Relaxed structures: amorphous SiO2/HfO2 with an oxide layer of 50% Eu and 50% Ho

Each slab has the added oxide between SiO2 below and HfO2 above. Learned potentials melted, quenched and relaxed it. DFT then relaxed only its middle, for up to 12 steps.

A slab (Eu4Hf24Ho4O108Si24), relaxed in r2SCAN:
164
Lattice="10.5 0 0 0 10.5 0 0 0 30" pbc="T T F"
O 2.996 5.014 5.423
O 5.366 3.873 5.824
O 5.246 6.572 5.764
Si 4.455 5.193 6.126
O 0.257 4.085 6.388
O 7.318 8.254 6.359
Si 1.819 4.564 6.491
O 7.016 1.911 6.563
O 10.146 8.079 6.713
Si 5.887 7.631 6.849
O 3.101 0.407 6.944
O 2.465 3.141 7.012
Si 5.922 2.995 7.084
O 4.772 8.794 7.102
O 1.563 6.036 7.154
Si 8.675 8.676 7.196
O 8.685 10.321 7.245
O 2.119 8.527 7.53
Si 8.118 1.306 7.597
Si 0.922 7.451 7.593
Si 3.167 1.871 7.692
O 9.255 2.443 7.708
Si 3.418 9.474 7.677
O 4.739 2.2 7.84
Si 10.026 3.853 7.841
O 4.248 5.209 7.784
O 6.521 4.073 8.175
O 9.201 5.213 8.241
O 6.17 6.789 8.222
O 8.483 7.932 8.622
Si 5.619 5.339 8.694
O 7.323 1.287 9.011
O 0.644 3.569 8.995
O 2.486 1.594 9.148
Si 9.276 6.598 9.14
O 0.328 7.123 9.087
O 3.622 9.763 9.28
Si 2.748 0.331 10.126
O 5.177 5.177 10.247
Si 8.131 1.749 10.431
O 9.051 3.108 10.366
Si 0.17 3.394 10.533
O 8.867 6.315 10.657
O 1.343 10.259 10.748
O 9.217 0.524 10.864
O 3.721 0.786 11.295
O 0.668 4.689 11.288
O 0.742 2.148 11.382
Si 0.245 0.621 11.587
O 2.961 6.051 11.575
Si 4.322 5.192 11.654
O 7.24 1.96 11.753
O 3.872 3.642 12.113
Si 9.417 6.843 12.105
O 0.541 7.027 12.207
O 6.015 9.984 12.169
Si 1.494 5.703 12.253
Si 4.664 0.234 12.465
O 8.699 8.178 12.537
O 5.431 5.54 12.789
Eu 8.046 10.127 12.886
Ho 6.325 3.483 13.03
O 10.475 0.273 13.14
O 9.067 5.564 13.073
O 4.859 1.679 13.277
O 3.708 9.815 13.415
Si 3.666 2.819 13.585
O 1.696 5.095 13.708
O 2.298 2.329 14.269
O 4.57 3.704 14.593
O 7.483 4.291 14.639
Si 8.708 5.425 14.632
Si 4.153 9.559 14.953
O 5.439 0.008 15.231
Eu 4.968 5.819 15.178
O 8.136 10.201 15.178
Eu 0.909 0.433 15.344
O 8.168 6.797 15.267
O 4.415 8.002 15.298
Ho 1.474 4.108 15.58
O 9.801 4.74 15.637
O 2.826 9.915 15.825
Si 6.826 0.181 16.073
O 2.871 5.699 16.17
O 6.984 1.724 16.529
O 0.528 2.167 16.64
Ho 8.598 8.303 16.62
Eu 2.546 7.77 16.734
O 0.246 9.017 16.727
Ho 7.831 3.7 16.793
O 6.178 5.298 16.931
O 6.733 9.396 17.102
O 9.417 3.945 18.522
O 1.47 4.012 18.518
O 4.086 7.643 18.47
O 1.538 0.338 18.568
O 9.52 0.364 18.641
O 1.427 7.315 18.643
O 9.39 7.356 18.564
O 4.321 0.402 18.7
Hf 0.413 2.096 18.697
O 6.83 3.673 18.721
O 4.339 3.805 18.749
O 6.654 7.354 18.76
O 6.75 0.467 18.941
Hf 5.7 5.499 18.877
Hf 0.332 9.218 18.915
Hf 5.689 9.179 18.991
Hf 0.33 5.611 19.069
Hf 5.594 2.072 19.188
Hf 2.942 0.371 20.142
Hf 2.929 3.905 20.142
Hf 8.251 0.404 20.232
O 1.862 2.161 20.193
Hf 8.244 3.791 20.238
Hf 2.984 7.398 20.185
Hf 8.131 7.355 20.201
O 1.845 9.119 20.337
O 7.123 5.533 20.356
O 1.812 5.632 20.444
O 9.653 2.162 20.538
O 4.353 5.724 20.538
O 7.126 9.111 20.452
O 7.075 2.156 20.638
O 9.622 5.606 20.644
O 4.375 9.097 20.643
O 9.631 9.105 20.6
O 4.316 2.104 20.709
O 3.219 0.39 22.304
O 8.47 0.39 22.293
O 3.22 3.868 22.302
O 8.471 3.867 22.294
O 3.233 7.378 22.299
O 8.484 7.378 22.289
O 0.5 0.38 22.499
O 5.748 0.38 22.498
O 0.501 3.874 22.5
O 5.749 3.874 22.498
O 0.511 7.377 22.49
O 5.759 7.378 22.486
Hf 4.632 2.127 22.79
Hf 9.884 2.126 22.783
Hf 4.644 5.626 22.78
Hf 9.897 5.625 22.776
Hf 4.644 9.128 22.782
Hf 9.896 9.127 22.774
Hf 1.974 0.378 23.89
Hf 7.227 0.379 23.882
Hf 1.976 3.873 23.889
Hf 7.227 3.873 23.882
Hf 1.982 7.376 23.883
Hf 7.234 7.376 23.874
O 8.529 5.625 24.245
O 8.529 9.13 24.243
O 0.826 2.126 24.312
O 3.27 2.129 24.271
O 6.079 2.128 24.311
O 8.521 2.128 24.262
O 0.837 5.63 24.307
O 3.278 5.626 24.253
O 6.089 5.631 24.303
O 0.836 9.123 24.306
O 3.278 9.129 24.254
O 6.09 9.125 24.304

A slab (Eu4Hf24Ho4O108Si24), relaxed in r2SCAN:
164
Lattice="10.5 0 0 0 10.5 0 0 0 29" pbc="T T F"
O 10.183 8.895 5.034
O 0.717 1.18 5.257
O 9.416 6.224 5.305
O 10.373 3.712 5.383
O 7.665 4.291 5.654
Si 0.645 10.102 5.729
O 4.187 0.811 5.752
O 5.076 3.48 5.797
Si 9.2 7.764 5.8
O 2.51 2.918 5.934
O 7.568 8.087 5.853
O 2.205 9.547 5.885
Si 9.216 4.729 5.959
Si 0.905 2.618 6.06
O 4.89 8.663 6.207
Si 3.995 2.358 6.326
Si 6.223 4.49 6.402
O 5.842 6.102 6.364
Si 3.746 9.859 6.425
Si 6.169 7.696 6.662
O 10.27 10.38 7.062
O 9.73 7.758 7.335
O 9.373 4.705 7.589
O 0.59 2.769 7.68
O 4.166 2.169 7.946
O 6.368 3.982 7.93
O 3.679 10.112 8.045
Si 9.988 9.17 8.076
O 6.127 0.39 8.227
O 6.428 7.874 8.286
Si 10.389 3.931 8.601
Si 4.596 0.791 8.708
O 0.977 9.071 8.696
O 8.571 9.499 8.753
O 1.197 4.771 9.059
O 4.071 4.628 9.341
Si 7.272 10.329 9.32
Si 5.742 4.708 9.396
O 2.528 6.848 9.52
O 9.621 3.17 9.78
Si 2.59 5.23 9.778
Si 6.712 7.634 9.804
Si 1.47 8.029 9.908
O 5.838 6.278 10.01
O 7.873 1.126 10.054
O 4.358 1.069 10.248
O 8.214 7.284 10.2
O 6.527 9.205 10.351
O 6.655 4.002 10.559
Si 9.118 1.943 10.738
O 0.21 7.339 10.717
O 2.267 8.97 10.945
O 10.232 0.921 11.245
O 2.354 4.797 11.335
Si 9.258 6.934 11.378
O 8.916 5.356 11.631
Si 4.346 1.285 11.834
Si 7.718 4.216 11.834
O 8.477 2.773 12
O 5.888 1.348 12.311
O 3.599 2.648 12.342
Si 2.895 9.068 12.431
O 3.578 0.029 12.479
Si 2.906 4.104 12.68
O 9.023 7.873 12.689
O 3.954 7.839 12.755
Eu 10.25 10.096 12.949
O 6.992 4.517 13.214
O 4.104 5.109 13.226
O 8.124 10.491 13.373
Si 6.681 0.67 13.534
O 1.688 9.022 13.499
O 1.842 3.963 13.883
Si 4.086 6.633 13.862
Eu 7.152 8.179 14.09
O 5.78 9.911 14.058
O 0.097 1.065 14.623
O 5.541 6.632 14.57
O 6.706 1.736 14.782
O 2.808 6.741 14.85
Eu 5.807 4.196 14.981
Ho 1.923 2.18 15.259
O 3.032 0.394 15.382
Ho 8.957 2.258 15.437
Ho 2.227 8.906 15.64
Eu 5.08 0.29 16.016
O 3.907 3.176 16.009
Ho 1.472 5.664 16.094
O 7.431 8.78 16.103
O 0.284 3.499 16.155
O 7.555 3.799 16.23
O 0.459 7.608 16.441
O 4.191 8.713 16.401
O 9.047 1.969 17.696
O 2.649 6.886 17.745
O 2.05 1.9 17.751
O 5.686 2.006 17.814
O 2.06 4.448 17.913
O 5.533 4.527 17.928
Hf 3.868 3.145 18.02
Hf 7.386 8.713 18.019
O 1.982 9.525 17.978
O 9.196 9.829 17.959
Hf 7.367 3.398 18.146
O 9.222 4.468 18.146
O 5.653 9.909 18.078
Hf 0.36 3.166 18.199
Hf 0.167 8.452 18.226
Hf 4.015 8.354 18.346
O 5.908 7.352 18.451
O 8.76 7.356 18.566
Hf 2.09 0.528 19.397
Hf 9.101 0.66 19.472
Hf 5.67 0.767 19.531
O 3.835 1.71 19.527
Hf 5.474 5.744 19.526
Hf 2.242 5.816 19.462
O 0.542 6.935 19.514
O 0.345 1.712 19.627
Hf 9.325 5.765 19.574
O 7.419 1.901 19.684
O 3.858 4.415 19.881
O 7.358 4.808 19.875
O 3.871 6.964 19.915
O 3.824 9.732 19.926
O 7.415 9.802 19.933
O 0.474 4.449 19.963
O 0.346 9.722 19.971
O 2.135 0.419 21.601
O 5.634 0.416 21.602
O 9.141 0.421 21.603
O 2.133 5.668 21.6
O 5.638 5.665 21.598
O 9.145 5.671 21.601
O 2.131 3.141 21.798
O 5.634 3.139 21.795
O 9.135 3.141 21.795
O 2.136 8.392 21.801
O 5.635 8.389 21.795
O 9.137 8.391 21.8
Hf 0.384 4.258 22.084
Hf 3.882 4.253 22.08
Hf 7.383 4.253 22.082
Hf 0.386 9.507 22.088
Hf 3.884 9.505 22.086
Hf 7.384 9.503 22.087
Hf 2.131 1.668 23.187
Hf 5.632 1.667 23.186
Hf 9.134 1.67 23.187
Hf 2.135 6.917 23.187
Hf 5.635 6.915 23.184
Hf 9.138 6.919 23.189
O 0.385 0.377 23.56
O 3.883 0.372 23.56
O 7.38 0.372 23.558
O 0.381 2.819 23.613
O 3.883 2.813 23.608
O 7.383 2.814 23.609
O 0.385 5.625 23.56
O 3.886 5.62 23.553
O 7.386 5.622 23.553
O 0.387 8.067 23.617
O 3.887 8.062 23.612
O 7.383 8.063 23.612

A slab (Eu4Hf24Ho4O108Si24), relaxed in r2SCAN:
164
Lattice="10.5 0 0 0 10.5 0 0 0 29" pbc="T T F"
O 1.71 0.561 5.081
O 2.025 3.406 5.209
O 8.828 3.955 5.52
O 2.77 6.049 5.471
O 9.518 6.581 5.461
O 4.935 7.755 5.584
O 2.35 8.626 5.589
O 10.242 9.147 5.555
Si 1.447 2 5.802
O 10.325 1.927 5.925
Si 1.227 9.735 5.924
O 7.623 1.511 6.03
Si 3.375 7.465 6.039
O 7.717 8.217 6.136
Si 2.111 4.739 6.185
Si 9.323 7.994 6.243
Si 8.882 2.516 6.297
Si 9.522 5.212 6.303
Si 6.15 8.318 6.555
O 5.924 9.937 6.648
O 0.576 4.932 6.683
Si 6.875 0.625 7.196
O 2.175 1.933 7.259
O 3.033 4.495 7.48
O 1.116 10.161 7.514
O 8.635 5.38 7.671
O 3.365 7.484 7.665
O 9.944 7.774 7.749
O 8.842 2.826 7.894
O 5.944 7.46 7.935
O 8.086 10.448 8.041
O 5.98 1.523 8.188
Si 1.67 0.915 8.412
Si 8.258 4.146 8.646
Si 4.543 7.228 8.754
O 6.67 3.954 8.869
Si 3.337 4.518 9.107
Si 5.73 2.7 9.24
O 2.758 0.123 9.288
O 0.689 1.841 9.297
O 4.218 3.142 9.329
O 4.442 5.754 9.359
Si 9.609 7.839 9.354
Si 8.486 10.489 9.637
O 8.199 7.197 9.744
O 9.656 9.434 9.775
O 4.38 8.382 9.874
O 9.252 3.971 9.951
O 8.87 1.423 10.233
Si 10.059 2.54 10.234
O 2.206 4.597 10.207
Si 3.568 9.728 10.333
O 0.237 7.303 10.43
O 7.213 10.086 10.649
O 6.288 2.171 10.711
O 4.713 0.241 10.762
Si 6.136 0.632 11.291
Eu 7.028 7.31 11.58
O 2.721 9.396 11.626
O 0.201 2.681 11.717
Si 10.414 7.353 12.035
Ho 2.164 4.811 12.423
O 4.324 4.403 12.514
O 8.939 7.925 12.472
O 0.101 5.863 12.632
O 2.977 6.9 12.613
Eu 6.22 3.368 12.798
O 6.034 0.773 12.899
O 7.022 5.557 12.938
O 0.835 8.413 12.91
Si 2.493 8.403 12.893
Si 9.858 2.367 13.127
O 8.447 3.179 13.069
O 5.564 8.079 13.108
O 9.681 0.806 13.389
Ho 8.99 5.26 14.008
O 0.206 3.437 14.123
Eu 4.767 5.982 14.052
Hf 5.413 9.692 14.136
O 3.23 9.103 14.186
Ho 9.476 9.358 14.362
O 2.749 5.191 14.636
O 7.253 9.532 14.846
O 5.882 3.678 14.957
O 9.043 7.12 15.209
O 0.707 8.403 15.645
O 0.47 1.394 15.663
O 8.718 3.959 15.997
Hf 0.163 3.33 16.148
O 0.507 5.639 16.091
O 5.012 9.724 16.084
Si 10.316 7.143 16.245
O 4.656 5.996 16.346
Hf 6.959 3.183 16.447
Ho 2.666 9.193 16.497
Hf 2.654 5.5 16.564
O 9.116 10.137 16.581
Si 10.402 0.576 16.949
Hf 6.92 9.741 16.9
O 6.769 1.347 17.04
O 1.891 3.693 17.064
O 2.42 7.29 17.495
O 1.23 10.453 17.644
O 9.835 1.943 17.735
O 9.928 7.42 17.778
O 6.659 7.942 17.862
O 6.284 3.677 18.249
Eu 5.554 5.893 18.34
O 3.055 1.902 18.385
O 3.549 9.316 18.623
O 3.412 5.059 18.659
O 6.267 10.268 18.831
Hf 2.276 3.519 19.087
Hf 6.166 1.7 19.189
O 0.328 4.032 19.192
Hf 2.617 0.306 19.465
Hf 2.709 7.635 19.525
Hf 10.002 8.026 19.639
O 8.603 9.441 19.622
Hf 9.839 2.483 19.705
Hf 6.88 8.555 19.793
O 1.274 9.155 19.846
O 7.95 1.786 20.046
O 4.66 7.072 20.044
O 1.037 1.569 20.114
O 8.077 6.93 20.118
O 4.526 1.214 20.198
O 1.062 6.654 20.152
O 2.804 2.799 21.76
O 6.305 2.806 21.765
O 9.798 2.803 21.754
O 2.813 8.047 21.756
O 9.803 8.049 21.75
O 6.32 8.054 21.759
O 2.812 0.272 21.948
O 9.806 0.275 21.944
O 6.31 0.276 21.955
O 2.81 5.52 21.956
O 6.309 5.527 21.962
O 9.808 5.521 21.952
Hf 1.057 1.387 22.233
Hf 4.56 1.391 22.246
Hf 8.057 1.395 22.239
Hf 1.059 6.634 22.237
Hf 4.56 6.638 22.245
Hf 8.062 6.642 22.241
Hf 2.805 4.049 23.348
Hf 9.805 4.05 23.344
Hf 2.811 9.301 23.338
Hf 6.315 9.304 23.344
Hf 9.81 9.303 23.334
Hf 6.307 4.056 23.352
O 1.05 2.753 23.709
O 4.553 2.756 23.722
O 8.058 2.761 23.718
O 1.059 8.006 23.704
O 4.565 8.007 23.714
O 8.069 8.01 23.716
O 1.057 5.197 23.771
O 4.554 5.2 23.776
O 8.059 5.204 23.773
O 1.06 10.448 23.759
O 4.56 10.448 23.768
O 8.062 10.454 23.766

A slab (Eu4Hf24Ho4O108Si24), relaxed in r2SCAN:
164
Lattice="10.5 0 0 0 10.5 0 0 0 29" pbc="T T F"
O 8.546 9.016 5.047
O 9.991 1.163 5.244
O 8.214 6.169 5.277
O 1.482 3.083 5.673
O 9.409 3.753 5.69
Si 7.879 7.685 5.811
Si 9.007 10.452 5.799
O 6.736 4.058 5.873
O 7.59 0.715 6.016
Si 10.462 2.546 6.033
O 2.165 5.665 5.956
O 6.249 7.796 5.966
Si 8.198 4.75 6.12
O 4.088 3.887 6.293
O 3.49 7.952 6.26
Si 2.477 4.132 6.441
O 5.176 10.099 6.482
Si 4.969 8.501 6.704
Si 5.566 3.624 6.921
Si 2.273 7.023 6.854
O 0.841 7.789 6.903
Si 6.334 0.602 7.034
O 9.816 9.944 7.124
O 5.664 2.043 7.234
O 8.616 7.689 7.248
O 10.492 2.224 7.616
Si 10.016 8.405 7.625
O 8.33 4.993 7.737
O 2.137 4.033 8.025
O 5.89 4.426 8.32
O 4.992 8.235 8.293
O 6.987 0.029 8.399
O 2.608 6.528 8.379
Si 7.31 4.896 9.001
Si 1.881 5.239 9.15
Si 0.021 1.682 9.173
O 10.266 8.344 9.191
O 0.268 5.512 9.444
O 6.776 6.446 9.369
O 0.994 0.394 9.586
O 9.012 1.157 9.587
Si 5.703 7.578 9.562
Si 7.742 0.208 9.798
O 0.515 2.866 10.104
O 8.302 4.524 10.218
O 8.003 9.149 10.243
O 2.552 4.939 10.55
Si 9.677 5.372 10.643
Si 9.428 8.412 10.569
O 6.706 0.851 10.848
O 5.23 7.997 10.958
O 9.222 6.894 11.054
Si 1.153 10.206 11.086
O 2.3 9.119 11.229
O 4.322 2.919 11.42
Ho 2.161 3.053 11.418
O 10.238 9.439 11.526
O 10.197 4.712 12.045
O 1.35 0.928 12.177
Si 6.108 0.683 12.328
O 6.222 4.715 12.493
O 4.635 0.15 12.557
Si 5.228 3.415 12.586
Eu 3.867 8.601 12.591
O 6.307 2.191 13.032
O 7.096 10.133 13.145
Si 0.31 4.761 13.535
O 1.44 3.538 13.554
Si 6.327 5.948 13.569
O 4.924 6.759 13.595
O 7.609 6.89 13.638
O 1.125 6.181 13.723
O 4.432 3.608 14.017
Eu 0.821 1.316 14.287
Si 6.776 9.795 14.686
O 9.763 4.694 14.777
O 2.791 7.942 14.882
O 5.266 9.218 15.047
O 2.92 1.249 15.121
O 9.076 2.081 15.108
O 6.376 5.284 15.14
Si 1.846 6.657 15.081
Ho 6.611 3.017 15.247
O 8.07 9.169 15.435
O 6.624 0.746 15.478
Hf 3.12 3.285 15.508
O 2.802 5.402 15.707
Ho 8.247 6.834 15.732
Ho 4.71 6.981 15.768
O 0.284 10.343 15.999
O 1.114 2.903 16.052
Hf 4.538 0.446 16.172
Hf 8.95 0.479 16.271
O 4.81 2.42 16.335
O 0.882 6.836 16.378
Hf 9.66 3.603 16.578
O 6.398 7.364 17.008
O 7.584 3.163 17.192
O 8.777 5.337 17.16
O 3.028 0.053 17.611
O 9.749 1.795 17.718
O 2.982 3.659 17.706
O 3.479 7.015 17.761
O 8.879 7.795 17.844
Eu 1.435 8.744 17.775
O 5.455 10.201 17.817
Hf 1.937 5.524 17.888
O 7.988 10.472 17.902
Eu 1.445 1.694 18.018
O 0.302 4.407 18.187
Hf 7.026 8.779 18.277
Hf 9.482 6.182 18.817
O 0.864 6.881 18.94
O 0.476 10.321 18.959
Hf 7.144 3.502 19.092
O 5.554 2.326 19.244
O 5.452 5.027 19.189
Hf 4.171 10.32 19.402
Hf 9.155 0.275 19.499
Hf 4.031 3.501 19.459
Hf 4.465 6.823 19.501
O 5.506 8.512 19.615
O 2.962 1.723 19.833
O 2.924 5.334 19.813
O 2.95 8.829 19.801
O 8.134 1.954 19.948
O 8.085 5.181 19.867
O 8.139 9.063 19.968
O 4.114 0.063 21.542
O 4.113 3.567 21.544
O 4.115 7.066 21.542
O 9.366 7.065 21.549
O 9.366 0.066 21.551
O 9.363 3.569 21.551
O 1.587 0.071 21.742
O 6.839 0.073 21.741
O 1.585 3.57 21.739
O 6.838 3.572 21.742
O 1.588 7.069 21.741
O 6.839 7.072 21.744
Hf 2.701 1.821 22.026
Hf 7.953 1.821 22.034
Hf 2.702 5.32 22.027
Hf 7.953 5.321 22.036
Hf 2.703 8.82 22.027
Hf 7.954 8.821 22.035
Hf 0.118 0.07 23.134
Hf 5.366 0.069 23.127
Hf 0.118 3.57 23.133
Hf 5.366 3.57 23.128
Hf 0.118 7.069 23.133
Hf 5.366 7.07 23.129
O 4.071 1.818 23.497
O 9.323 1.821 23.507
O 4.073 5.322 23.499
O 9.323 5.322 23.509
O 4.073 8.818 23.5
O 9.325 8.817 23.508
O 1.264 1.821 23.555
O 6.512 1.821 23.555
O 1.266 5.319 23.553
O 6.513 5.32 23.556
O 1.265 8.821 23.554
O 6.513 8.822 23.555

A slab (Eu4Hf24Ho4O108Si24), relaxed in r2SCAN:
164
Lattice="10.5 0 0 0 10.5 0 0 0 29" pbc="T T F"
O 1.194 2.421 5.029
O 9.444 0.815 5.388
O 1.853 4.984 5.411
O 3.773 2.955 5.454
O 1.628 7.661 5.507
Si 2.246 3.444 5.747
O 3.962 6.274 5.733
O 5.391 8.342 5.663
O 7.312 9.922 5.688
O 5.031 0.62 5.803
O 1.341 10.381 5.808
Si 0.433 1.247 5.851
O 9.752 8.802 5.977
Si 2.404 6.354 6.102
O 6.418 5.698 6.234
Si 0.856 8.887 6.245
Si 8.786 10.09 6.24
Si 5.823 9.786 6.276
Si 4.861 2.137 6.361
O 6.269 3.005 6.373
Si 5.295 6.881 6.376
Si 6.443 4.4 7.226
O 2.088 3.343 7.345
O 0.125 1.775 7.354
O 2.34 6.485 7.731
O 1.108 8.76 7.843
O 4.353 1.982 7.912
O 5.719 9.681 7.905
O 8.699 10.322 7.856
O 5.27 7.155 7.978
O 5.158 4.375 8.222
Si 0.986 2.712 8.334
O 7.704 4.504 8.257
Si 1.553 7.498 8.744
Si 5.941 8.342 8.834
O 0.121 3.906 8.981
Si 4.649 3.102 9.083
O 7.525 8.249 9.117
Si 8.394 9.636 9.286
O 1.661 1.78 9.473
O 0.506 6.536 9.516
O 5.671 2.163 9.92
Si 7.8 4.348 9.884
O 2.549 8.069 9.877
O 7.472 0.207 10.067
Si 0.056 5.098 10.089
O 5.08 8.677 10.172
O 9.691 9.285 10.159
O 8.17 2.77 10.29
O 3.91 3.975 10.263
O 8.988 5.269 10.44
Si 6.987 1.633 10.604
O 6.439 4.771 10.598
Si 3.586 8.911 10.781
O 3.093 10.471 10.81
Si 1.956 1.119 10.934
O 0.817 4.576 11.418
Si 4.999 4.606 11.378
O 0.559 0.487 11.537
Si 10.174 9.545 11.715
O 2.32 2.358 11.901
O 4.726 6.115 11.889
O 7.007 1.547 12.203
O 0.52 8.336 12.271
O 3.647 8.354 12.316
O 5.103 3.517 12.532
Eu 9.248 1.944 12.562
Si 1.553 3.632 12.583
O 8.949 10.08 12.627
Si 4.759 7.296 13.053
O 2.465 4.7 13.339
O 8.228 3.95 13.386
O 6.178 7.984 13.421
O 0.449 2.959 13.555
Eu 1.665 6.975 13.557
O 5.178 0.905 13.741
Ho 6.933 10.178 13.801
Hf 6.473 3.022 13.904
O 3.839 6.798 14.295
O 5.956 4.96 14.424
O 8.248 1.586 14.541
Ho 7.789 5.851 14.581
Ho 3.885 4.645 15.014
O 10.064 5.599 15
Si 4.829 1.076 15.335
O 5.073 2.721 15.439
Eu 9.78 3.301 15.514
O 1.207 7.732 15.48
O 6.135 0.2 15.874
O 3.419 0.721 15.97
O 7.865 4.208 16.071
O 2.149 4.036 16.153
O 8.408 7.587 16.235
Hf 10.299 6.867 16.444
Eu 7.518 0.575 17.631
O 9.112 2.438 17.59
Ho 2.425 0.263 17.762
O 6.352 5.677 17.937
O 8.969 5.68 17.927
O 3.574 5.812 17.896
O 0.985 5.915 17.91
O 1.012 8.942 17.913
O 3.714 8.956 17.931
O 1.314 2.262 18.026
O 6.385 2.395 17.964
O 6.565 9.043 18.046
Hf 7.703 3.974 18.105
Hf 2.255 4.137 18.077
Hf 7.542 7.307 18.166
Hf 2.53 7.465 18.441
O 9.276 0.319 19.077
O 4.02 0.612 19.186
O 3.92 3.7 19.173
Hf 10.323 2.127 19.344
O 9.158 7.678 19.328
Hf 5.095 9.223 19.422
Hf 5.204 2.168 19.549
Hf 5.015 5.643 19.457
Hf 10.425 9.27 19.55
Hf 10.211 5.662 19.558
O 9.135 3.875 19.657
O 6.419 0.444 19.933
O 1.135 4.126 19.877
O 6.414 7.334 19.941
O 3.926 7.411 19.867
O 1.147 0.425 19.967
O 6.385 4.024 19.968
O 1.164 7.408 20.013
O 5.226 2.203 21.598
O 10.477 2.204 21.597
O 5.225 5.706 21.597
O 10.475 5.706 21.595
O 5.225 9.204 21.596
O 10.476 9.207 21.595
O 2.504 2.197 21.793
O 7.754 2.199 21.794
O 2.504 5.696 21.792
O 7.754 5.697 21.795
O 2.504 9.197 21.792
O 7.754 9.197 21.792
Hf 1.39 0.448 22.081
Hf 6.641 0.447 22.08
Hf 1.391 3.947 22.081
Hf 6.641 3.949 22.082
Hf 1.392 7.448 22.079
Hf 6.641 7.447 22.081
Hf 3.977 2.196 23.183
Hf 9.228 2.198 23.182
Hf 3.976 5.697 23.182
Hf 9.227 5.697 23.181
Hf 3.977 9.196 23.18
Hf 9.227 9.197 23.181
O 2.832 0.446 23.607
O 5.272 0.449 23.553
O 8.082 0.447 23.605
O 0.023 0.452 23.554
O 2.831 3.946 23.607
O 8.082 3.947 23.609
O 0.023 3.953 23.551
O 5.272 3.951 23.553
O 2.832 7.446 23.605
O 8.082 7.447 23.606
O 0.023 7.452 23.552
O 5.272 7.452 23.554

A slab (Eu4Hf24Ho4O108Si24), relaxed in r2SCAN:
164
Lattice="10.5 0 0 0 10.5 0 0 0 29" pbc="T T F"
O 4.05 3.231 5.106
O 6.595 4.036 5.179
O 1.349 4.02 5.359
O 7.47 6.649 5.37
O 6.12 1.372 5.516
O 5.039 7.69 5.524
O 3.249 5.728 5.589
Si 5.555 2.891 5.691
O 6.96 9.418 5.726
Si 2.902 4.169 5.839
O 9.084 4.483 5.778
Si 7.578 5.099 5.943
Si 6.583 7.89 6.006
O 8.576 0.774 6.198
Si 0.034 3.964 6.343
Si 3.808 7.034 6.353
Si 7.029 0.372 6.452
O 2.605 8.134 6.463
O 0.008 2.388 6.731
O 0.534 10.145 6.695
Si 9.966 0.881 7.008
O 5.448 2.96 7.298
Si 1.488 8.949 7.349
O 2.979 3.756 7.43
O 0.316 5.029 7.535
O 6.995 5.216 7.479
O 6.71 7.757 7.63
O 4.504 6.445 7.727
O 0.514 7.755 7.905
O 6.599 0.377 8.077
Si 6.077 6.374 8.197
Si 4.164 3.02 8.254
O 2.411 9.719 8.434
O 9.461 0.794 8.537
Si 0.559 6.25 8.546
O 3.743 1.508 8.663
O 1.98 5.932 9.247
Si 3.359 0.169 9.472
O 4.46 3.884 9.55
O 9.828 6.151 9.645
Si 6.435 0.416 9.659
O 5.896 6.14 9.799
O 4.967 10.227 9.949
Si 9.384 0.096 9.996
O 0.057 9.483 10.146
O 6.712 1.939 10.21
O 7.783 10.048 10.262
O 8.681 3.877 10.48
Si 4.987 4.988 10.577
O 2.533 0.521 10.777
Si 2.051 5.93 10.87
Si 9.617 5.184 10.962
Si 7.326 3.174 11.128
O 9.623 1.109 11.244
O 1.768 7.491 11.24
O 3.601 5.541 11.286
O 0.76 4.981 11.382
O 6.111 4.215 11.465
Si 0.62 8.637 11.46
O 9.793 7.937 11.979
O 8.717 5.681 12.213
O 7.783 2.504 12.539
Eu 7.89 8.574 12.571
Ho 1.858 1.015 12.712
Si 9.002 1.44 12.743
O 1.188 9.486 12.714
O 8.357 0.103 13.405
O 10.293 2.017 13.523
O 3.741 0.998 13.765
O 6.75 7.09 13.76
O 2.164 3.039 13.962
Hf 8.697 5.922 14.205
O 0.141 5.681 14.349
O 4.881 3.392 14.381
Si 3.599 2.463 14.551
O 9.019 7.964 14.579
Eu 0.831 8.119 14.641
Hf 0.329 3.72 14.73
O 8.76 3.983 14.736
Si 6.378 7.193 15.367
O 0.208 9.986 15.409
Ho 6.672 3.506 15.467
O 4.83 6.795 15.505
O 3.116 8.817 15.502
O 2.23 6.37 15.645
Ho 8.688 10.111 15.647
O 7.236 5.861 15.895
O 7.112 1.506 16.039
O 6.682 8.706 15.963
Eu 4.57 10.49 15.975
O 3.431 1.887 16.069
Si 3.427 7.329 16.06
O 0.778 3.525 16.577
O 5.962 3.662 17.598
Eu 1.795 5.381 17.731
O 3.332 7.381 17.724
Ho 1.972 1.86 17.838
O 0.614 7.429 17.796
O 5.879 0.032 17.899
O 8.376 3.614 17.897
O 3.287 10.403 17.855
O 8.438 10.491 17.866
O 0.681 0.047 17.999
O 3.167 3.694 17.995
O 5.909 7.088 18
O 8.374 7.156 18
Hf 7.102 1.827 18.122
Hf 7.103 5.406 18.244
Hf 7.023 8.79 18.354
Hf 1.754 8.954 18.389
O 0.285 2.083 19.346
O 0.201 5.269 19.271
Hf 9.779 0.182 19.437
Hf 4.44 3.618 19.427
Hf 9.778 7.148 19.405
Hf 4.481 0.142 19.493
O 5.614 1.913 19.499
Hf 9.594 3.625 19.49
Hf 4.474 7.058 19.496
O 5.623 5.286 19.632
O 0.346 8.894 19.849
O 5.586 8.855 19.761
O 3.123 1.786 19.874
O 8.294 1.797 19.853
O 8.263 5.381 19.914
O 3.092 5.522 19.866
O 3.073 8.833 19.935
O 8.325 8.899 19.907
O 9.463 7.119 21.549
O 4.219 0.123 21.56
O 9.467 0.124 21.553
O 4.216 3.62 21.561
O 9.466 3.621 21.555
O 4.214 7.118 21.554
O 1.682 7.121 21.744
O 6.934 7.12 21.743
O 1.689 0.123 21.754
O 6.936 0.119 21.751
O 1.686 3.621 21.755
O 6.935 3.618 21.753
Hf 2.803 1.872 22.045
Hf 8.052 1.87 22.038
Hf 2.8 5.372 22.038
Hf 8.05 5.37 22.032
Hf 2.8 8.87 22.036
Hf 8.05 8.869 22.03
Hf 0.213 0.119 23.141
Hf 5.464 0.117 23.145
Hf 0.211 3.62 23.143
Hf 5.464 3.619 23.146
Hf 0.211 7.12 23.136
Hf 5.463 7.118 23.138
O 4.165 1.873 23.524
O 9.414 1.872 23.515
O 4.164 5.373 23.516
O 9.413 5.375 23.511
O 4.166 8.868 23.511
O 9.415 8.871 23.506
O 1.357 1.871 23.568
O 6.608 1.867 23.564
O 1.355 5.373 23.562
O 6.608 5.371 23.56
O 1.357 8.867 23.56
O 6.609 8.866 23.56
